Relaxed structures: P-3m1 TiTe2(0001) on Pnma TiSi(001)

4 cells of TiTe2(0001) on 2 of TiSi(001), with [2-1-10] along [010]; the film is strained by −0.8% and −4.1% in the plane and +3.0% along its normal. The learned potential PET-MAD placed the film on the substrate, for up to three pairs of terminations. DFT then relaxed up to 6 Å on each side of the interface, with the rest of the substrate held and the rest of the film rigid, and the same atoms of each slab alone.

The interface (20 Si, 16 Te and 28 Ti atoms), relaxed in r2SCAN+rVV10:
64
Lattice="-7.2539 0 0 -3.6269 -6.4998 0 0 0 38.4" pbc="T T F"
Si -8.162 -6.284 7.603
Si -4.535 -6.284 7.603
Ti -6.35 -4.592 7.701
Ti -2.723 -4.592 7.701
Si -8.163 -2.946 8.528
Si -4.536 -2.946 8.528
Ti -6.349 -1.117 8.763
Ti -2.722 -1.117 8.763
Ti -8.162 -5.337 10.051
Ti -4.535 -5.337 10.051
Si -6.348 -3.519 10.086
Si -2.721 -3.519 10.086
Ti -8.161 -2.097 11.211
Ti -4.534 -2.097 11.211
Si -6.348 -0.286 11.162
Si -2.721 -0.286 11.162
Ti -6.347 -4.393 12.499
Ti -2.72 -4.393 12.499
Si -8.161 -6.214 12.582
Si -4.534 -6.214 12.582
Si -8.161 -2.964 13.632
Si -4.534 -2.964 13.632
Ti -6.346 -1.137 13.724
Ti -2.72 -1.137 13.724
Ti -8.162 -5.34 14.998
Ti -4.535 -5.34 14.998
Si -6.348 -3.525 15.097
Si -2.722 -3.525 15.097
Ti -8.163 -2.021 16.128
Ti -4.536 -2.021 16.128
Si -6.348 -0.238 16.148
Si -2.721 -0.238 16.148
Ti -6.347 -4.397 17.535
Ti -2.72 -4.397 17.534
Si -8.161 -6.201 17.615
Si -4.534 -6.201 17.615
Si -8.16 -2.992 18.408
Si -4.533 -2.992 18.408
Ti -6.347 -1.157 18.727
Ti -2.72 -1.157 18.727
Te -9.973 -5.21 20.49
Te -6.346 -5.21 20.49
Te -8.161 -1.996 20.818
Te -4.534 -1.996 20.818
Ti -8.159 -4.292 22.401
Ti -4.532 -4.292 22.401
Ti -6.347 -0.694 22.421
Ti -2.72 -0.694 22.421
Te -6.346 -3.016 24.006
Te -2.719 -3.016 24.006
Te -8.162 -6.287 24.216
Te -4.535 -6.286 24.216
Te -9.984 -5.161 27.382
Te -6.357 -5.161 27.382
Te -8.171 -1.911 27.382
Te -4.544 -1.911 27.382
Ti -8.174 -4.056 29.13
Ti -4.547 -4.056 29.13
Ti -6.36 -0.806 29.13
Ti -2.733 -0.806 29.13
Te -8.172 -6.212 30.887
Te -4.545 -6.212 30.887
Te -6.358 -2.962 30.887
Te -2.731 -2.962 30.887

The strained slab of P-3m1 TiTe2(0001) alone (16 Te and 8 Ti atoms), relaxed in r2SCAN+rVV10:
24
Lattice="-7.2539 0 0 -3.6269 -6.4998 0 0 0 24" pbc="T T F"
Te -9.969 -5.215 6.856
Te -6.342 -5.215 6.856
Te -8.154 -1.965 6.856
Te -4.527 -1.965 6.857
Ti -8.152 -4.114 8.609
Ti -4.525 -4.114 8.609
Ti -6.345 -0.864 8.609
Ti -2.718 -0.863 8.609
Te -8.155 -6.268 10.342
Te -4.528 -6.268 10.342
Te -6.343 -3.018 10.342
Te -2.716 -3.018 10.342
Te -9.966 -5.143 13.618
Te -6.339 -5.143 13.618
Te -8.152 -1.893 13.618
Te -4.526 -1.893 13.618
Ti -8.155 -4.038 15.366
Ti -4.528 -4.038 15.366
Ti -6.342 -0.788 15.366
Ti -2.715 -0.788 15.366
Te -8.153 -6.194 17.123
Te -4.526 -6.194 17.123
Te -6.34 -2.944 17.123
Te -2.713 -2.944 17.123
